Relaxed structures: P63/mmc Ti2AlC(0001) on Ima2 Ca2Ga2O5(010)

10 cells of Ti2AlC(0001) on 1 of Ca2Ga2O5(010), with [1-100] along [001]; the film is strained by +1.1% and −4.5% in the plane and +1.0% along its normal. The learned potential PET-MAD placed the film on the substrate, for up to three pairs of terminations. DFT then relaxed up to 6 Å on each side of the interface, with the rest of the substrate held and the rest of the film rigid, and the same atoms of each slab alone.

The interface (20 Al, 20 C, 28 Ca, 28 Ga, 70 O and 40 Ti atoms), relaxed in r2SCAN+rVV10:
206
Lattice="5.3456 0 0 0 14.5744 0 0 0 46.08" pbc="T T F"
O 4.294 7.371 7.048
O 4.292 14.496 7.048
O 0.68 10.931 7.443
O 2.547 2.04 7.721
O 2.545 5.252 7.72
Ca 0.135 1.558 7.925
Ca 0.135 5.734 7.926
Ga 2.343 10.93 8.032
Ga 2.946 0.212 8.224
Ga 2.948 7.081 8.225
Ca 5.263 8.989 8.232
Ca 5.263 12.876 8.229
Ga 2.386 3.646 8.539
O 3.023 9.388 8.59
O 3.023 12.471 8.59
O 0.476 3.645 8.815
O 1.366 0.091 9.3
O 1.368 7.196 9.305
O 4.041 0.398 9.747
O 4.044 6.891 9.747
O 3.253 3.644 10.228
Ga 5.131 3.643 10.541
O 0.219 9.327 10.558
O 0.214 12.536 10.556
Ca 2.695 8.833 10.773
Ca 2.697 13.03 10.772
Ga 0.078 7.297 10.935
Ga 0.078 14.568 10.934
Ca 2.647 1.607 11.132
Ca 2.647 5.682 11.131
O 0.302 2.079 11.341
O 0.3 5.208 11.342
Ga 5.162 10.932 11.332
O 3.288 10.931 11.628
O 4.075 7.5 12.307
O 4.075 14.361 12.307
O 1.402 7.5 12.36
O 1.402 14.361 12.36
O 0.63 10.931 13.039
O 2.922 2.052 13.332
O 2.922 5.235 13.332
Ga 2.505 10.931 13.337
Ca 0.016 1.56 13.578
Ca 0.016 5.727 13.578
Ga 2.751 0 13.726
Ga 2.751 7.287 13.726
Ca 0.016 8.848 13.874
Ca 0.016 13.014 13.874
Ga 2.505 3.644 14.115
O 2.922 9.339 14.119
O 2.922 12.522 14.119
O 0.63 3.644 14.413
O 1.402 0.213 15.092
O 4.075 0.213 15.145
O 1.402 7.074 15.092
O 4.075 7.074 15.145
O 3.303 3.644 15.824
Ga 5.178 3.644 16.122
O 0.249 9.339 16.117
O 0.249 12.522 16.117
Ca 2.688 8.848 16.363
Ca 2.688 13.014 16.363
Ga 0.078 0 16.511
Ga 0.078 7.287 16.511
Ca 2.688 1.56 16.659
Ca 2.688 5.727 16.659
O 0.249 2.052 16.904
O 0.249 5.235 16.904
Ga 5.178 10.931 16.9
O 3.303 10.931 17.198
O 1.402 7.5 17.93
O 4.075 7.5 17.877
O 1.402 14.361 17.93
O 4.075 14.361 17.877
O 0.63 10.931 18.609
O 2.922 2.052 18.902
O 2.922 5.235 18.902
Ga 2.505 10.931 18.907
Ca 0.016 1.56 19.148
Ca 0.016 5.727 19.148
Ga 2.751 0 19.296
Ga 2.751 7.287 19.296
Ca 0.016 8.848 19.444
Ca 0.016 13.014 19.444
Ga 2.505 3.644 19.685
O 2.922 9.339 19.689
O 2.922 12.522 19.689
O 0.63 3.644 19.983
O 1.388 7.144 20.634
O 1.422 0.167 20.669
O 4.09 0.208 20.704
O 4.068 7.058 20.707
O 3.307 3.652 21.359
Ga 5.153 3.656 21.638
O 0.136 9.342 21.652
O 0.203 12.551 21.767
Ca 2.646 8.963 22.048
Ca 2.719 12.976 22.044
Ga 0.105 0.021 22.053
Ca 2.68 5.76 22.115
Ga 0.045 7.304 22.057
Ca 2.711 1.581 22.155
O 0.302 2.061 22.345
O 0.303 5.241 22.336
Ga 5.19 10.904 22.513
O 1.392 7.414 23.445
O 3.505 11.07 23.359
O 4.031 7.646 23.469
O 4.127 14.43 23.464
O 1.489 14.454 23.579
O 0.932 10.797 23.988
O 3.238 5.211 24.22
O 3.03 2.291 24.273
Ca 0.117 1.655 24.503
Ca 0.212 5.503 24.536
Ca 5.316 12.828 24.638
Ca 0.102 8.808 24.822
Ga 2.795 7.02 24.911
Ga 2.88 0.44 24.951
Ga 2.507 10.911 25.211
Ga 3.027 3.807 25.458
O 5.114 6.766 26.292
O 3.797 9.609 26.273
O 3.68 12.402 26.261
O 0.787 13.901 26.404
O 0.772 2.207 26.481
Ti 1.575 6.66 27.54
Ti 1.633 0.798 27.603
Ti 4.483 2.317 27.641
Ti 1.638 3.664 27.632
Ti 4.382 5.287 27.621
Ti 4.404 8.139 27.635
Ti 1.875 9.585 27.613
Ti 4.41 11.02 27.629
Ti 1.808 12.542 27.575
Ti 4.454 13.854 27.586
C 2.594 5.221 28.712
C 2.635 8.105 28.742
C 5.285 0.814 28.803
C 2.613 2.271 28.755
C 5.254 3.756 28.788
C 0.014 9.571 28.763
C 2.681 11.026 28.772
C 0.002 12.485 28.78
C 2.647 13.934 28.77
C 5.284 6.664 28.891
Ti 3.517 0.816 29.922
Ti 3.489 3.756 29.91
Ti 0.859 5.186 29.939
Ti 3.491 6.659 29.927
Ti 0.881 8.129 29.937
Ti 0.888 11.03 29.923
Ti 0.847 2.282 29.977
Ti 3.574 9.559 29.961
Ti 3.555 12.48 29.962
Ti 0.869 13.936 29.96
Al 1.8 0.824 32.219
Al 4.473 2.282 32.219
Al 1.8 3.739 32.219
Al 4.473 5.197 32.219
Al 1.8 6.654 32.219
Al 4.473 8.111 32.219
Al 1.8 9.569 32.219
Al 4.473 11.026 32.219
Al 1.8 12.484 32.219
Al 4.473 13.941 32.219
Ti 3.563 0.821 34.483
Ti 0.89 2.279 34.483
Ti 3.563 3.736 34.483
Ti 0.89 5.194 34.483
Ti 3.563 6.651 34.483
Ti 0.89 8.109 34.483
Ti 3.563 9.566 34.483
Ti 0.89 11.024 34.483
Ti 3.563 12.481 34.483
Ti 0.89 13.938 34.483
C 5.337 0.82 35.645
C 2.664 2.277 35.645
C 5.337 3.735 35.645
C 2.664 5.192 35.645
C 5.337 6.649 35.645
C 2.664 8.107 35.645
C 5.337 9.564 35.645
C 2.664 11.022 35.645
C 5.337 12.479 35.645
C 2.664 13.937 35.645
Ti 1.766 0.821 36.817
Ti 4.439 2.278 36.817
Ti 1.766 3.736 36.817
Ti 4.439 5.193 36.817
Ti 1.766 6.651 36.817
Ti 4.439 8.108 36.817
Ti 1.766 9.566 36.817
Ti 4.439 11.023 36.817
Ti 1.766 12.48 36.817
Ti 4.439 13.938 36.817
Al 3.508 0.819 39.068
Al 0.835 2.276 39.068
Al 3.508 3.734 39.068
Al 0.835 5.191 39.068
Al 3.508 6.649 39.068
Al 0.835 8.106 39.068
Al 3.508 9.563 39.068
Al 0.835 11.021 39.068
Al 3.508 12.478 39.068
Al 0.835 13.936 39.068

The slab of Ima2 Ca2Ga2O5(010) alone (28 Ca, 28 Ga and 70 O atoms), relaxed in r2SCAN+rVV10:
126
Lattice="5.3456 0 0 0 14.5744 0 0 0 32" pbc="T T F"
O 4.294 7.371 6.535
O 4.292 14.496 6.535
O 0.68 10.931 6.93
O 2.547 2.04 7.208
O 2.545 5.252 7.207
Ca 0.135 1.558 7.412
Ca 0.135 5.734 7.413
Ga 2.343 10.93 7.519
Ga 2.946 0.212 7.711
Ga 2.948 7.081 7.712
Ca 5.263 8.989 7.72
Ca 5.263 12.876 7.717
Ga 2.386 3.646 8.026
O 3.023 9.388 8.077
O 3.023 12.471 8.077
O 0.476 3.645 8.302
O 1.366 0.091 8.787
O 1.368 7.196 8.792
O 4.041 0.398 9.234
O 4.044 6.891 9.234
O 3.253 3.644 9.715
Ga 5.131 3.643 10.028
O 0.219 9.327 10.045
O 0.214 12.536 10.044
Ca 2.695 8.833 10.261
Ca 2.697 13.03 10.259
Ga 0.078 7.297 10.422
Ga 0.078 14.568 10.421
Ca 2.647 1.607 10.62
Ca 2.647 5.682 10.618
O 0.302 2.079 10.828
O 0.3 5.208 10.83
Ga 5.162 10.932 10.819
O 3.288 10.931 11.115
O 1.402 7.5 11.847
O 4.075 7.5 11.794
O 1.402 14.361 11.847
O 4.075 14.361 11.794
O 0.63 10.931 12.526
O 2.922 2.052 12.82
O 2.922 5.235 12.82
Ga 2.505 10.931 12.824
Ca 0.016 1.56 13.065
Ca 0.016 5.727 13.065
Ga 2.751 0 13.213
Ga 2.751 7.287 13.213
Ca 0.016 8.848 13.361
Ca 0.016 13.014 13.361
Ga 2.505 3.644 13.602
O 2.922 9.339 13.607
O 2.922 12.522 13.607
O 0.63 3.644 13.9
O 1.402 0.213 14.579
O 4.075 0.213 14.632
O 1.402 7.074 14.579
O 4.075 7.074 14.632
O 3.303 3.644 15.312
Ga 5.178 3.644 15.609
O 0.249 9.339 15.605
O 0.249 12.522 15.605
Ca 2.688 8.848 15.85
Ca 2.688 13.014 15.85
Ga 0.078 0 15.998
Ga 0.078 7.287 15.998
Ca 2.688 1.56 16.146
Ca 2.688 5.727 16.146
O 0.249 2.052 16.392
O 0.249 5.235 16.392
Ga 5.178 10.931 16.387
O 3.303 10.931 16.685
O 1.402 7.5 17.417
O 4.075 7.5 17.364
O 1.402 14.361 17.417
O 4.075 14.361 17.364
O 0.63 10.931 18.096
O 2.922 2.052 18.39
O 2.922 5.235 18.39
Ga 2.505 10.931 18.394
Ca 0.016 1.56 18.635
Ca 0.016 5.727 18.635
Ga 2.751 0 18.783
Ga 2.751 7.287 18.783
Ca 0.016 8.848 18.931
Ca 0.016 13.014 18.931
Ga 2.505 3.644 19.173
O 2.922 9.339 19.177
O 2.922 12.522 19.177
O 0.63 3.644 19.47
O 1.365 0.211 20.093
O 4.133 7.084 20.118
O 4.051 0.225 20.235
O 1.468 7.088 20.245
O 3.309 3.627 20.88
O 0.113 12.47 21.135
Ga 5.181 3.652 21.187
O 0.328 9.325 21.222
Ca 2.672 8.888 21.366
Ca 2.775 12.964 21.38
Ga 0.068 7.246 21.547
Ga 0.061 14.561 21.565
Ca 2.684 1.513 21.738
Ca 2.703 5.695 21.816
O 0.243 5.272 21.948
O 0.289 2.087 22.008
Ga 5.166 10.902 21.994
O 3.292 10.896 22.318
O 4.032 7.617 22.743
O 1.473 14.231 22.73
O 4.096 14.385 23.017
O 1.403 7.314 23.391
O 0.592 10.975 23.708
O 3.157 4.855 23.86
Ga 2.477 11.018 24.016
O 2.944 1.827 24.166
Ca 5.248 1.663 24.286
Ca 5.268 5.554 24.291
Ga 2.994 7.616 24.322
Ga 2.449 14.44 24.304
Ca 5.23 13.007 24.48
Ga 2.326 3.477 24.57
Ca 0.228 8.86 24.647
O 2.63 9.41 24.838
O 2.967 12.604 24.759
O 0.653 3.61 25.076
O 0.989 0.068 25.388
O 4.318 7.218 25.459
